Relaxed structures from a DFT study of the aqueous cleavage of the Si-C bond of Si(OSiH3)(OH)2-CH3 (a cluster model of a low-k organosilicate) by HF; 3 further explicit waters

They can include metastable forms and fragments. Learned potentials proposed many of the starting structures.

The reactants' complex (1 C, 1 F, 15 H, 6 O and 2 Si atoms, singlet), relaxed in B3LYP-D4 in a continuum of water:
25
pbc="F F F"
O -0.808 0.664 -0.699
Si -1.24 -0.315 0.563
O -0.469 -1.76 0.457
O -0.769 0.512 1.897
Si 0.362 0.814 3.048
C -3.053 -0.627 0.627
F 2.196 -1.73 0.079
O 0.016 -0.528 -3.028
O 1.52 2.143 -0.6
O 2.402 -0.16 -1.692
H -0.617 0.238 -1.569
H 0.509 -1.779 0.344
H -0.315 1.408 4.224
H 1.371 1.769 2.525
H 1.042 -0.444 3.443
H -3.312 -1.262 1.489
H -3.604 0.322 0.719
H -3.393 -1.134 -0.29
H 2.309 -1.03 -0.715
H -0.264 -1.447 -3.172
H -0.149 -0.075 -3.871
H 0.627 1.731 -0.528
H 1.808 2.289 0.314
H 2.206 0.73 -1.288
H 1.624 -0.33 -2.278

The products' complex (1 C, 1 F, 15 H, 6 O and 2 Si atoms, singlet), relaxed in B3LYP-D4 in a continuum of water:
25
pbc="F F F"
O -1.254 1.226 2.092
Si -0.052 0.163 1.958
O 1.149 0.752 1.039
O -0.532 -1.293 1.473
Si -0.602 -2.754 0.727
C -0.588 -0.269 -2.041
F 0.491 -0.031 3.465
O 2.877 -0.871 -0.136
O 0.623 2.815 -0.759
O -2.003 2.613 -0.035
H -1.265 0.002 -1.219
H 0.796 2.479 -1.652
H -0.593 -3.814 1.763
H 0.566 -2.923 -0.169
H -1.854 -2.831 -0.058
H -0.501 0.58 -2.735
H -0.988 -1.143 -2.575
H 0.403 -0.508 -1.632
H 3.394 -1.393 0.498
H 2.389 -1.531 -0.656
H 1.807 0.126 0.615
H -2.469 2.049 -0.672
H 0.888 2.082 -0.158
H -1.583 1.727 1.288
H -1.099 2.744 -0.421

An intermediate (1 C, 1 F, 15 H, 6 O and 2 Si atoms, singlet), relaxed in B3LYP-D4 in a continuum of water:
25
pbc="F F F"
O 0.902 1.544 0.082
Si -0.394 0.848 0.938
O -0.163 -0.596 1.8
O -0.754 -0.147 -0.536
Si -1.755 0.109 -1.818
C -2.075 1.677 0.967
F 0.156 1.735 2.369
O 2.782 0.11 -1.226
O 1.09 -1.799 -1.131
O 1.128 -2.89 1.178
H 2.126 0.722 -0.794
H 0.078 -0.413 2.721
H -1.345 -0.825 -2.896
H -1.652 1.501 -2.326
H -3.172 -0.161 -1.469
H -2.189 2.355 0.105
H -2.231 2.272 1.877
H -2.883 0.93 0.9
H 0.655 -2.082 1.51
H 2.926 0.465 -2.117
H 1.38 2.188 0.627
H 1.872 -1.14 -1.234
H 0.299 -1.169 -0.897
H 1.236 -2.334 -0.269
H 1.983 -2.901 1.637

An intermediate (1 C, 1 F, 15 H, 6 O and 2 Si atoms, singlet), relaxed in B3LYP-D4 in a continuum of water:
25
pbc="F F F"
O -0.399 0.783 -1.51
Si -0.313 1.815 -0.188
O 1.186 2.364 0.298
O 0.3 0.173 0.789
Si 1.794 -0.085 1.515
C -1.768 1.891 0.967
F -0.664 3.206 -1.106
O 1.247 -1.352 -1.989
O -1.349 -1.778 0.885
O -0.27 -3.376 -0.994
H -0.671 1.222 -2.331
H 1.427 3.245 -0.022
H 1.737 -1.48 2.014
H 2.891 0.044 0.537
H 1.982 0.838 2.653
H -2.321 0.939 0.958
H -2.463 2.7 0.699
H -1.422 2.056 2
H -0.379 -0.598 0.821
H -2.227 -1.497 0.584
H 0.333 -2.698 -1.396
H 1.38 -1.385 -2.948
H 0.674 -0.561 -1.833
H -1.021 -2.424 0.2
H 0.316 -4.041 -0.602
